Relaxed structures: Sr0.5Pb0.5ZrO3/SrSnO3 on PrScO3(001)

Each layer is strained to the substrate's lattice, and an alloy is one ordered cell. In a superlattice, the layers' middles were held while the interfaces relaxed.

A superlattice of the two layers (O72Pb6Sn13Sr18Zr11), relaxed in r2SCAN:
120
Lattice="5.708 0 0 0 5.708 0 0 0 49.4286" pbc="T T T"
Zr 0.003 0.017 0.034
Sn 2.848 2.851 0.028
O 4.025 1.204 0.261
O 4.463 4.072 0.3
O 0.345 0.07 2.112
Pb 5.705 2.769 2.083
O 2.496 2.908 2.093
Sr 2.881 5.558 2.096
O 4.537 4.025 3.889
O 3.979 1.13 3.981
Zr 0 0.001 4.203
Zr 2.852 2.854 4.191
O 1.729 4.581 4.409
O 1.169 1.689 4.506
Sr 2.826 0.147 6.297
O 3.206 2.813 6.29
Pb 5.696 2.955 6.291
O 5.366 5.627 6.297
O 1.174 1.681 8.076
O 1.726 4.577 8.185
Zr 0 0 8.394
Zr 2.854 2.854 8.394
O 3.982 1.131 8.602
O 4.534 4.027 8.712
O 0.342 0.093 10.492
Pb 0.012 2.746 10.492
O 2.499 2.89 10.492
Sr 2.883 5.561 10.492
O 4.534 4.027 12.272
O 3.982 1.131 12.382
Zr 0 0 12.591
Zr 2.854 2.854 12.591
O 1.726 4.577 12.799
O 1.174 1.681 12.909
Sr 2.825 0.147 14.689
O 3.209 2.818 14.689
Pb 5.696 2.962 14.689
O 5.366 5.615 14.689
O 1.176 1.681 16.47
O 1.725 4.579 16.578
Zr 5.707 0.002 16.786
Zr 2.855 2.856 16.786
O 3.982 1.134 16.995
O 4.532 4.03 17.101
O 0.34 0.089 18.886
Pb 0.015 2.751 18.891
O 2.502 2.896 18.886
Sr 2.881 5.566 18.883
O 4.532 4.034 20.665
O 3.981 1.134 20.769
Zr 0.002 0.002 20.977
Zr 2.858 2.858 20.978
O 1.728 4.585 21.188
O 1.166 1.695 21.268
Sr 2.826 0.148 23.075
O 3.188 2.804 23.075
Pb 0.026 2.932 23.097
O 5.369 5.664 23.073
O 1.238 1.615 24.829
O 1.647 4.495 24.859
Sn 2.862 2.859 25.114
Sn 5.703 5.694 25.108
O 4.085 1.232 25.383
O 4.466 4.097 25.432
O 0.375 0.084 27.136
Sr 5.679 2.696 27.146
O 2.475 2.911 27.139
Sr 2.883 5.559 27.141
O 4.089 1.235 28.885
O 4.474 4.088 28.881
Sn 2.854 2.852 29.165
Sn 0 5.707 29.163
O 1.621 4.471 29.442
O 1.235 1.617 29.451
Sr 2.823 0.151 31.19
O 3.232 2.781 31.19
Sr 0.03 3.005 31.191
O 5.331 5.631 31.19
O 1.234 1.618 32.933
O 1.62 4.472 32.933
Sn 0 0 33.216
Sn 2.854 2.854 33.216
O 4.088 1.236 33.499
O 4.474 4.09 33.499
O 0.378 0.074 35.242
Sr 5.677 2.702 35.242
O 2.476 2.928 35.242
Sr 2.885 5.556 35.242
O 4.088 1.236 36.986
O 4.474 4.09 36.986
Sn 0 0 37.269
Sn 2.854 2.854 37.269
O 1.234 1.618 37.552
O 1.62 4.472 37.552
Sr 2.823 0.152 39.296
O 3.232 2.78 39.296
Sr 0.031 3.006 39.296
O 5.33 5.634 39.296
O 1.234 1.618 41.038
O 1.621 4.472 41.039
Sn 2.854 2.853 41.323
Sn 0.001 5.707 41.321
O 4.088 1.234 41.605
O 4.475 4.088 41.605
O 0.38 0.074 43.348
Sr 5.679 2.699 43.346
O 2.477 2.925 43.35
Sr 2.886 5.553 43.35
O 4.088 1.232 45.097
O 4.477 4.083 45.087
Sn 2.857 2.852 45.379
Sn 0 5.704 45.371
O 1.239 1.614 45.661
O 1.622 4.469 45.66
Sr 2.833 0.147 47.402
O 3.236 2.795 47.407
Sr 0.033 3.003 47.386
O 5.362 5.633 47.395
O 1.237 1.638 49.149
O 1.642 4.479 49.208
